Relaxed surfaces of Pd8Ga2Te (Imma)

Miller indices refer to the conventional cell with roughly a = 5.6 Å, b = 22.1 Å, c = 5.6 Å. A slab's termination, or an adsorbate's site, needn't be the most stable one. Unless it was free, the lattice is the bulk crystal's, which may come from another functional.

A (010) slab (8 Ga, 32 Pd and 4 Te atoms), relaxed in r2SCAN:
44
Lattice="5.7111 0 0 0 11.275 0 0 0 25.1766" pbc="T T F"
Te 2.589 0 7.359
Te 2.589 5.638 7.359
Pd 4.27 1.449 8.748
Pd 4.27 4.189 8.748
Pd 4.27 7.086 8.748
Pd 4.27 9.826 8.748
Pd 1.35 1.433 9.164
Pd 1.35 4.204 9.164
Pd 1.35 7.071 9.164
Pd 1.35 9.842 9.164
Ga 2.915 2.819 10.646
Ga 2.915 8.456 10.646
Ga 5.641 0 10.724
Ga 5.641 5.638 10.724
Pd 3.19 0 10.758
Pd 5.39 2.819 10.828
Pd 3.19 5.638 10.758
Pd 5.39 8.456 10.828
Pd 1.458 1.396 12.298
Pd 1.458 4.241 12.298
Pd 1.458 7.034 12.298
Pd 1.458 9.879 12.298
Pd 4.253 1.396 12.879
Pd 4.253 4.241 12.879
Pd 4.253 7.034 12.879
Pd 4.253 9.879 12.879
Pd 0.322 2.819 14.349
Pd 0.322 8.456 14.349
Pd 2.521 0 14.418
Pd 2.521 5.638 14.418
Ga 0.07 0 14.453
Ga 2.796 2.819 14.53
Ga 0.07 5.638 14.453
Ga 2.796 8.456 14.53
Pd 4.361 1.433 16.012
Pd 4.361 4.204 16.012
Pd 4.361 7.071 16.012
Pd 4.361 9.842 16.012
Pd 1.441 1.449 16.429
Pd 1.441 4.189 16.429
Pd 1.441 7.086 16.429
Pd 1.441 9.826 16.429
Te 3.122 0 17.818
Te 3.122 5.638 17.818

A (010) slab (4 Ga, 16 Pd and 2 Te atoms), relaxed in r2SCAN with the first 8 atoms held:
22
Lattice="5.6375 0 0 0 5.7111 0 0 0 23.6132" pbc="T T F"
Ga 0 0.074 10.761
Pd 2.819 0.282 10.759
Pd 0 2.574 10.759
Ga 2.819 2.782 10.761
Pd 1.409 4.283 12.356
Pd 4.228 4.283 12.356
Pd 1.409 1.428 12.821
Pd 4.228 1.428 12.821
Te 0 3.044 7.235
Te 2.819 5.522 7.235
Pd 1.409 1.428 8.719
Pd 4.228 1.428 8.719
Pd 1.409 4.283 9.114
Pd 4.228 4.283 9.114
Pd 0 3.139 14.404
Pd 2.819 5.427 14.404
Ga 2.819 2.93 14.487
Ga 0 5.636 14.487
Pd 1.409 1.428 16
Pd 4.228 1.428 16
Pd 1.409 4.283 16.373
Pd 4.228 4.283 16.373

A (031) slab (12 Ga, 48 Pd and 6 Te atoms), relaxed in r2SCAN with the first 22 atoms held:
66
Lattice="5.6375 0 0 2.8188 13.8608 0 0 0 25.9636" pbc="T T F"
Pd 2.819 1.264 11.63
Pd 2.819 10.484 11.646
Te 5.638 5.935 11.716
Ga 5.638 1.391 11.794
Ga 5.638 10.614 11.808
Pd 1.409 3.61 11.96
Pd 4.228 3.61 11.96
Pd 4.228 8.159 12.016
Pd 7.047 8.159 12.016
Pd 4.228 12.796 12.003
Pd 7.047 12.796 12.003
Pd 1.409 5.701 13.948
Pd 4.228 5.701 13.948
Pd 1.409 1.065 13.961
Pd 4.228 1.065 13.961
Pd 4.228 10.251 14.004
Pd 7.047 10.251 14.004
Ga 2.819 3.247 14.156
Te 2.819 7.926 14.248
Ga 2.819 12.47 14.169
Pd 5.638 3.377 14.318
Pd 5.638 12.597 14.334
Te 5.638 2.297 7.102
Pd 5.638 11.538 7.162
Pd 2.819 6.942 7.284
Ga 2.819 11.596 7.377
Ga 5.638 7.005 7.466
Pd 4.215 13.816 7.526
Pd 7.06 13.816 7.526
Pd 1.345 4.653 7.605
Pd 4.293 4.653 7.605
Pd 4.202 9.256 7.552
Pd 7.073 9.256 7.552
Pd 1.394 2.142 9.398
Pd 4.243 2.142 9.398
Pd 4.248 11.401 9.5
Pd 7.027 11.401 9.5
Pd 1.434 6.668 9.595
Pd 4.204 6.668 9.595
Ga 5.638 13.613 9.641
Te 2.819 4.302 9.734
Ga 2.819 8.929 9.697
Pd 5.638 9.03 9.848
Pd 2.819 13.706 9.867
Pd 5.638 0.155 16.096
Pd 2.819 4.83 16.116
Te 5.638 9.559 16.23
Ga 2.819 0.248 16.322
Ga 5.638 4.931 16.266
Pd 4.253 7.193 16.369
Pd 7.022 7.193 16.369
Pd 1.429 2.46 16.464
Pd 4.208 2.46 16.464
Pd 4.213 11.719 16.565
Pd 7.062 11.719 16.565
Pd 1.396 0.045 18.438
Pd 4.241 0.045 18.438
Pd 1.383 4.605 18.411
Pd 4.255 4.605 18.411
Pd 4.164 9.208 18.358
Pd 7.111 9.208 18.358
Ga 2.819 6.856 18.498
Ga 5.638 2.265 18.587
Pd 5.638 6.919 18.679
Pd 2.819 2.323 18.801
Te 2.819 11.564 18.861

A (130) slab (12 Ga, 48 Pd and 6 Te atoms), relaxed in r2SCAN with the first 22 atoms held:
66
Lattice="5.7111 0 0 -2.8555 13.7929 0 0 0 25.7241" pbc="T T F"
Pd 1.428 2.409 11.606
Pd -1.428 7.061 11.649
Pd 1.428 11.588 11.594
Ga 2.93 0.285 11.742
Pd 5.429 0.283 11.741
Te -0.183 9.489 11.749
Ga 0.074 4.9 11.755
Pd 2.574 4.901 11.757
Pd -1.428 11.916 11.848
Pd 4.283 2.776 11.891
Pd 1.428 7.389 11.904
Pd 1.428 0.68 13.833
Pd 1.428 9.86 13.821
Pd 4.283 5.333 13.876
Pd 0.282 3.173 13.983
Ga 2.782 3.172 13.982
Te 3.038 7.761 13.975
Pd 0.282 12.348 13.968
Ga 2.782 12.349 13.969
Pd 4.283 1.048 14.118
Pd 1.428 5.661 14.13
Pd -1.428 10.188 14.075
Te -0.139 13.115 7.075
Pd 4.296 1.491 7.214
Pd -0.228 3.899 7.256
Pd 1.633 5.926 7.324
Pd 2.648 8.46 7.327
Ga 2.976 3.75 7.419
Pd -1.319 6.381 7.449
Pd -1.348 10.649 7.382
Pd 1.419 1.705 7.469
Ga 0.134 8.465 7.479
Pd 1.363 10.885 7.508
Pd 1.436 13.325 9.281
Pd 1.372 4.068 9.413
Ga -0.071 1.903 9.523
Ga 2.806 6.62 9.538
Pd -1.449 8.806 9.483
Te 3.012 11.262 9.514
Pd -1.375 13.546 9.534
Pd 3.132 1.969 9.59
Pd 4.256 4.5 9.632
Pd 0.294 6.617 9.578
Pd 1.445 9.115 9.7
Pd 1.411 8.134 16.024
Pd 2.579 1.487 16.134
Pd 2.562 10.632 16.146
Pd -1.4 12.749 16.092
Ga 0.071 1.554 16.201
Pd 4.231 3.703 16.19
Te -0.156 5.987 16.21
Pd -1.407 8.443 16.241
Ga 0.05 10.629 16.186
Pd 1.484 13.181 16.311
Pd 1.419 3.924 16.443
Pd 1.493 6.364 18.216
Ga 2.721 8.784 18.245
Pd 4.292 1.751 18.255
Pd 4.204 6.6 18.342
Pd -1.537 10.868 18.275
Ga -0.12 13.499 18.305
Pd 0.208 8.79 18.397
Pd 1.223 11.323 18.401
Pd 1.416 1.966 18.51
Pd -2.627 13.35 18.468
Te 2.995 4.134 18.65
